Relaxed structures from a DFT study of the reaction MoOCl4* → MoOCl3* + Cl* on Mo(321) precovered with 10.8 O per nm²

They can include metastable forms and reference structures, such as a clean host or a free molecule. Learned potentials proposed many of the starting structures, and made any amorphous part.

A slab (Mo66O12), relaxed in rev-vdW-DF2 with the first 30 atoms held:
78
Lattice="9.9571 0 0 -1.9914 11.1768 0 0 0 25" pbc="T T F"
Mo 0 0 6
Mo 7.966 1.863 6
Mo 5.974 3.726 6
Mo 3.983 5.588 6
Mo 1.991 7.451 6
Mo 0 9.314 6
Mo 2.987 0.532 6.841
Mo 0.996 2.395 6.841
Mo 8.961 4.258 6.841
Mo 6.97 6.121 6.841
Mo 4.978 7.983 6.841
Mo 2.987 9.846 6.841
Mo 5.974 1.065 7.683
Mo 3.983 2.927 7.683
Mo 1.991 4.79 7.683
Mo 0 6.653 7.683
Mo 7.966 8.516 7.683
Mo 5.974 10.379 7.683
Mo 8.961 1.597 8.525
Mo 6.97 3.46 8.525
Mo 4.978 5.322 8.525
Mo 2.987 7.185 8.525
Mo 0.996 9.048 8.525
Mo -0.996 10.911 8.525
Mo 3.983 0.266 9.366
Mo 1.991 2.129 9.366
Mo 0 3.992 9.366
Mo 7.966 5.854 9.366
Mo 5.974 7.717 9.366
Mo 3.983 9.58 9.366
Mo 6.956 0.815 10.213
Mo 4.977 2.664 10.21
Mo 3.006 4.514 10.189
Mo 1.023 6.385 10.195
Mo -0.993 8.245 10.196
Mo 6.968 10.115 10.196
Mo 5.996 5.039 11.03
Mo -0.009 1.311 11.069
Mo 7.955 3.176 11.061
Mo 4.02 6.926 11.068
Mo 2.009 8.795 11.062
Mo 0.006 10.641 11.059
Mo 4.969 0.038 11.936
Mo 2.97 1.879 11.908
Mo 0.968 3.702 11.887
Mo -0.978 5.593 11.914
Mo 6.993 7.467 11.934
Mo 4.976 9.348 11.903
Mo 2.049 6.025 12.672
Mo 0.087 7.951 12.703
Mo 7.982 9.787 12.744
Mo 7.952 0.488 12.769
Mo 5.964 2.487 12.83
Mo 4.03 4.295 12.751
Mo 6.999 4.947 13.55
Mo 5.017 6.713 13.477
Mo 0.847 1.093 13.627
Mo 8.839 3.025 13.601
Mo 3.004 8.627 13.605
Mo 0.944 10.461 13.61
O 1.326 7.151 14.21
O -0.703 9.051 14.249
O 7.219 1.671 14.274
Mo 3.656 1.77 14.315
Mo 1.747 3.583 14.33
O 7.215 10.926 14.261
Mo 5.76 0.044 14.538
Mo 5.744 9.314 14.514
Mo -0.019 5.678 14.624
Mo 7.883 7.579 14.634
O 2.251 0.554 15.05
O 0.198 2.425 15.004
O 4.393 7.901 14.964
O 2.34 9.914 15.027
O 8.02 5.665 15.158
O 1.15 4.834 15.765
O 4.925 10.531 15.823
O 7.036 8.534 15.907
